Relaxed structures: P-3m1 Ta2C(10-10) on Pm-3m CsHgF3(100)

4 cells of Ta2C(10-10) on 3 of CsHgF3(100), with [1-210] along [011]; the film is strained by +4.2% and −1.7% in the plane and −0.8% along its normal. The learned potential PET-MAD placed the film on the substrate, for up to three pairs of terminations. DFT then relaxed up to 6 Å on each side of the interface, with the rest of the substrate held and the rest of the film rigid, and the same atoms of each slab alone.

The interface (20 C, 15 Cs, 45 F, 15 Hg and 40 Ta atoms), relaxed in r2SCAN+rVV10:
135
Lattice="4.5725 4.5725 0 -9.145 4.5725 0 0 0 48" pbc="T T F"
F -2.294 2.288 6.511
F 2.279 2.288 6.511
F -2.294 6.86 6.511
Cs -4.578 4.571 6.723
Cs -0.005 4.571 6.723
Cs 4.567 4.571 6.723
Hg -2.289 2.289 8.755
F -0.003 2.275 8.805
Hg 2.284 2.289 8.755
F -6.866 4.574 8.807
F -2.294 4.574 8.807
F 2.279 4.573 8.807
F -4.575 6.847 8.805
F -0.003 6.847 8.805
Hg -2.289 6.862 8.755
F -2.288 2.283 11.046
F 2.284 2.283 11.046
F -2.288 6.856 11.046
Cs -4.576 4.569 11.095
Cs -0.004 4.569 11.095
Cs 4.569 4.569 11.095
F -4.573 2.286 13.333
Hg -2.286 2.286 13.333
F 0 2.286 13.333
Hg 2.286 2.286 13.333
F -6.859 4.572 13.333
F -2.286 4.572 13.333
F 2.286 4.572 13.333
F -4.573 6.859 13.333
Hg -2.286 6.859 13.333
Cs 0 0 15.619
F -2.286 2.286 15.619
F 2.286 2.286 15.619
Cs -4.572 4.572 15.619
Cs 0 4.572 15.619
F -2.286 6.859 15.619
F -4.573 2.286 17.905
Hg -2.286 2.286 17.905
F 0 2.286 17.905
Hg 2.286 2.286 17.905
F -6.859 4.572 17.905
F -2.286 4.572 17.905
F 2.286 4.572 17.905
F -4.573 6.859 17.905
Hg -2.286 6.859 17.905
Cs 0 0 20.192
F -2.286 2.286 20.192
F 2.286 2.286 20.192
Cs -4.572 4.572 20.192
Cs 0 4.572 20.192
F -2.286 6.859 20.192
F -4.573 2.286 22.478
Hg -2.286 2.286 22.478
F 0 2.286 22.478
Hg 2.286 2.286 22.478
F -6.859 4.572 22.478
F -2.286 4.572 22.478
F 2.286 4.572 22.478
F -4.573 6.859 22.478
Hg -2.286 6.859 22.478
Cs -4.66 4.46 24.471
Cs 0.019 0.129 24.601
Cs 0.217 4.594 24.715
F -6.848 6.796 24.724
F -2.229 2.297 24.785
F -2.411 6.949 24.844
Hg -2.942 6.343 27.001
Hg -2.153 3.262 27.089
Hg -5.87 6.847 27.091
F 0.592 0.855 27.444
F -0.057 6.178 27.542
F -4.825 4.155 27.965
F 0.621 3.316 28.201
F 2.703 5.309 28.163
F -6.945 3.701 28.962
Ta -0.865 6.981 29.115
Ta 0.069 1.345 29.266
Ta -3.306 4.71 29.319
Ta 2.244 3.738 29.387
C -3.614 2.739 30.094
C -1.326 5.088 30.054
C -7.136 6.281 30.092
C -4.871 8.56 30.099
Ta -1.69 3.153 31.036
Ta -7.442 4.3 30.96
Ta -5.176 6.602 30.997
Ta 0.565 5.42 31.098
Ta 1.099 2.584 31.948
Ta -4.599 3.745 31.893
Ta 3.412 4.895 31.948
Ta -2.322 6.026 31.881
C -2.583 4.014 32.8
C -8.298 5.146 32.808
C -0.313 6.313 32.805
C -6.011 7.437 32.801
Ta -2.866 2.012 33.705
Ta -0.585 4.293 33.706
Ta -6.3 5.432 33.681
Ta -4.007 7.721 33.682
Ta -0.031 1.467 34.583
Ta 2.256 3.754 34.583
Ta -3.46 4.897 34.583
Ta -1.174 7.183 34.583
C -3.743 2.874 35.475
C -1.456 5.161 35.475
C -7.172 6.304 35.475
C -4.886 8.59 35.475
Ta -1.74 3.134 36.367
Ta -7.456 4.277 36.367
Ta 0.546 5.42 36.367
Ta -5.17 6.564 36.367
Ta 1.115 2.586 37.282
Ta -4.601 3.729 37.282
Ta 3.401 4.872 37.282
Ta -2.315 6.015 37.282
C -2.6 4.009 38.162
C -8.316 5.153 38.162
C -0.314 6.296 38.162
C -6.03 7.439 38.162
Ta -2.849 1.965 38.984
Ta -0.563 4.251 38.984
Ta -6.279 5.394 38.984
Ta -3.992 7.68 38.984
Ta 0.018 1.388 39.983
Ta 2.305 3.675 39.983
Ta -3.411 4.818 39.983
Ta -1.125 7.104 39.983
C -3.702 2.827 40.902
C -1.416 5.113 40.902
C -7.132 6.256 40.902
C -4.845 8.543 40.902
Ta -1.717 3.13 41.478
Ta -7.432 4.273 41.478
Ta 0.569 5.416 41.478
Ta -5.146 6.559 41.478

The strained slab of P-3m1 Ta2C(10-10) alone (20 C and 40 Ta atoms), relaxed in r2SCAN+rVV10:
60
Lattice="4.5725 4.5725 0 -9.145 4.5725 0 0 0 25.6" pbc="T T F"
Ta -0.015 1.452 6.822
Ta 2.272 3.739 6.822
Ta -3.444 4.882 6.822
Ta -1.158 7.168 6.822
C -3.713 2.862 7.358
C -1.427 5.149 7.358
C -7.143 6.292 7.358
C -4.856 8.578 7.358
Ta -1.732 3.167 8.292
Ta -7.448 4.31 8.292
Ta 0.555 5.453 8.292
Ta -5.161 6.596 8.292
Ta 1.132 2.598 9.277
Ta -4.584 3.741 9.277
Ta 3.418 4.884 9.277
Ta -2.298 6.027 9.277
C -2.549 3.987 10.129
C -8.265 5.13 10.129
C -0.263 6.273 10.129
C -5.978 7.417 10.129
Ta -2.833 1.982 11.004
Ta -0.547 4.269 11.004
Ta -6.263 5.412 11.004
Ta -3.976 7.698 11.004
Ta 0.003 1.446 11.907
Ta 2.289 3.732 11.907
Ta -3.427 4.876 11.907
Ta -1.141 7.162 11.907
C -3.709 2.853 12.799
C -1.423 5.139 12.799
C -7.139 6.283 12.799
C -4.852 8.569 12.799
Ta -1.707 3.113 13.691
Ta -7.423 4.256 13.691
Ta 0.579 5.399 13.691
Ta -5.136 6.542 13.691
Ta 1.148 2.564 14.606
Ta -4.568 3.707 14.606
Ta 3.434 4.85 14.606
Ta -2.281 5.994 14.606
C -2.567 3.988 15.486
C -8.283 5.131 15.486
C -0.281 6.274 15.486
C -5.996 7.417 15.486
Ta -2.816 1.944 16.308
Ta -0.53 4.23 16.308
Ta -6.245 5.373 16.308
Ta -3.959 7.659 16.308
Ta 0.051 1.367 17.306
Ta 2.338 3.653 17.306
Ta -3.378 4.796 17.306
Ta -1.092 7.083 17.306
C -3.669 2.806 18.226
C -1.383 5.092 18.226
C -7.098 6.235 18.226
C -4.812 8.521 18.226
Ta -1.684 3.109 18.802
Ta -7.399 4.252 18.802
Ta 0.603 5.395 18.802
Ta -5.113 6.538 18.802

The interface (20 C, 15 Cs, 45 F, 15 Hg and 40 Ta atoms), relaxed in r2SCAN+rVV10:
135
Lattice="4.5725 4.5725 0 -9.145 4.5725 0 0 0 48" pbc="T T F"
F -2.294 2.288 6.608
F 2.279 2.288 6.608
F -2.294 6.86 6.608
Cs -4.578 4.571 6.819
Cs -0.005 4.571 6.819
Cs 4.567 4.571 6.819
Hg -2.289 2.289 8.852
F -0.003 2.275 8.902
Hg 2.284 2.289 8.852
F -6.866 4.574 8.904
F -2.294 4.574 8.904
F 2.279 4.573 8.904
F -4.575 6.847 8.902
F -0.003 6.847 8.902
Hg -2.289 6.862 8.852
F -2.288 2.283 11.142
F 2.284 2.283 11.142
F -2.288 6.856 11.142
Cs -4.576 4.569 11.192
Cs -0.004 4.569 11.192
Cs 4.569 4.569 11.192
F -4.573 2.286 13.43
Hg -2.286 2.286 13.43
F 0 2.286 13.43
Hg 2.286 2.286 13.43
F -6.859 4.572 13.43
F -2.286 4.572 13.43
F 2.286 4.572 13.43
F -4.573 6.859 13.43
Hg -2.286 6.859 13.43
Cs 0 0 15.716
F -2.286 2.286 15.716
F 2.286 2.286 15.716
Cs -4.572 4.572 15.716
Cs 0 4.572 15.716
F -2.286 6.859 15.716
F -4.573 2.286 18.002
Hg -2.286 2.286 18.002
F 0 2.286 18.002
Hg 2.286 2.286 18.002
F -6.859 4.572 18.002
F -2.286 4.572 18.002
F 2.286 4.572 18.002
F -4.573 6.859 18.002
Hg -2.286 6.859 18.002
Cs 0 0 20.289
F -2.286 2.286 20.289
F 2.286 2.286 20.289
Cs -4.572 4.572 20.289
Cs 0 4.572 20.289
F -2.286 6.859 20.289
F -4.573 2.286 22.575
Hg -2.286 2.286 22.575
F 0 2.286 22.575
Hg 2.286 2.286 22.575
F -6.859 4.572 22.575
F -2.286 4.572 22.575
F 2.286 4.572 22.575
F -4.573 6.859 22.575
Hg -2.286 6.859 22.575
Cs -0.123 0.124 24.549
Cs -4.467 4.47 24.557
F -2.036 6.609 24.721
Cs -0.007 4.583 24.847
F 2.072 2.503 24.853
F -2.308 2.313 25.221
F -6.867 4.564 26.011
F -4.561 6.876 26.014
F -5.143 2.646 27.225
F -2.67 5.142 27.223
F 0.174 1.803 27.273
F 2.759 4.401 27.275
Hg -6.274 6.277 27.305
Hg -2.422 2.432 27.388
Hg -3.166 7.745 27.508
Ta -5.087 2.875 29.13
Ta -2.896 5.075 29.128
Ta 0.575 1.726 29.167
Ta 2.834 3.991 29.168
Ta -5.774 5.759 30.037
Ta -2.372 2.358 30.11
Ta -0.061 4.625 30.093
Ta -3.526 8.081 30.152
C -0.338 2.61 30.911
C -6.053 3.762 30.886
C 1.951 4.898 30.912
C -3.778 6.038 30.886
Ta -0.637 0.625 31.833
Ta 1.665 2.896 31.826
Ta -4.057 4.044 31.824
Ta -1.768 6.327 31.796
Ta -1.219 3.503 32.711
Ta -6.939 4.645 32.702
Ta 1.059 5.782 32.711
Ta -4.654 6.929 32.704
C -1.506 1.493 33.602
C 0.782 3.777 33.599
C -4.934 4.92 33.594
C -2.644 7.203 33.586
Ta 0.492 1.768 34.476
Ta -5.223 2.912 34.476
Ta 2.779 4.055 34.476
Ta -2.937 5.198 34.476
Ta -2.371 2.388 35.358
Ta -0.084 4.674 35.358
Ta -5.8 5.817 35.358
Ta -3.514 8.104 35.358
C -0.367 2.652 36.25
C -6.083 3.795 36.25
C 1.919 4.938 36.25
C -3.797 6.081 36.25
Ta -0.652 0.642 37.149
Ta 1.635 2.929 37.149
Ta -4.081 4.072 37.149
Ta -1.795 6.358 37.149
Ta -1.248 3.533 37.986
Ta -6.963 4.676 37.986
Ta 1.039 5.82 37.986
Ta -4.677 6.963 37.986
C -1.525 1.524 38.938
C 0.761 3.81 38.938
C -4.955 4.953 38.938
C -2.668 7.239 38.938
Ta 0.455 1.826 39.851
Ta -5.26 2.97 39.851
Ta 2.742 4.113 39.851
Ta -2.974 5.256 39.851
Ta -2.353 2.35 40.711
Ta -0.067 4.637 40.711
Ta -5.782 5.78 40.711
Ta -3.496 8.066 40.711
C -0.491 2.775 41.407
C -6.207 3.918 41.407
C 1.795 5.061 41.407
C -3.92 6.204 41.407

The strained slab of P-3m1 Ta2C(10-10) alone (20 C and 40 Ta atoms), relaxed in r2SCAN+rVV10:
60
Lattice="4.5725 4.5725 0 -9.145 4.5725 0 0 0 25.6" pbc="T T F"
Ta 0.583 1.683 6.754
Ta -5.133 2.826 6.754
Ta 2.869 3.969 6.754
Ta -2.846 5.112 6.755
Ta -2.36 2.341 7.51
Ta -0.073 4.627 7.51
Ta -5.789 5.771 7.51
Ta -3.503 8.057 7.51
C -0.348 2.619 8.381
C -6.064 3.762 8.381
C 1.938 4.905 8.381
C -3.777 6.048 8.381
Ta -0.628 0.617 9.29
Ta 1.658 2.904 9.29
Ta -4.058 4.047 9.29
Ta -1.771 6.333 9.29
Ta -1.23 3.506 10.149
Ta -6.945 4.649 10.149
Ta 1.057 5.792 10.149
Ta -4.659 6.935 10.149
C -1.519 1.509 11.062
C 0.768 3.795 11.062
C -4.948 4.939 11.062
C -2.662 7.225 11.062
Ta 0.484 1.784 11.939
Ta -5.232 2.927 11.939
Ta 2.77 4.07 11.939
Ta -2.946 5.214 11.939
Ta -2.379 2.404 12.82
Ta -0.093 4.69 12.82
Ta -5.809 5.833 12.82
Ta -3.523 8.119 12.82
C -0.376 2.668 13.713
C -6.092 3.811 13.713
C 1.911 4.954 13.713
C -3.805 6.097 13.713
Ta -0.66 0.658 14.612
Ta 1.626 2.944 14.612
Ta -4.09 4.088 14.612
Ta -1.803 6.374 14.612
Ta -1.256 3.549 15.449
Ta -6.972 4.692 15.449
Ta 1.03 5.835 15.449
Ta -4.686 6.979 15.449
C -1.534 1.539 16.401
C 0.752 3.826 16.401
C -4.963 4.969 16.401
C -2.677 7.255 16.401
Ta 0.447 1.842 17.314
Ta -5.269 2.985 17.314
Ta 2.733 4.129 17.314
Ta -2.983 5.272 17.314
Ta -2.362 2.366 18.174
Ta -0.075 4.652 18.174
Ta -5.791 5.795 18.174
Ta -3.505 8.082 18.174
C -0.5 2.79 18.869
C -6.215 3.933 18.869
C 1.787 5.077 18.869
C -3.929 6.22 18.869
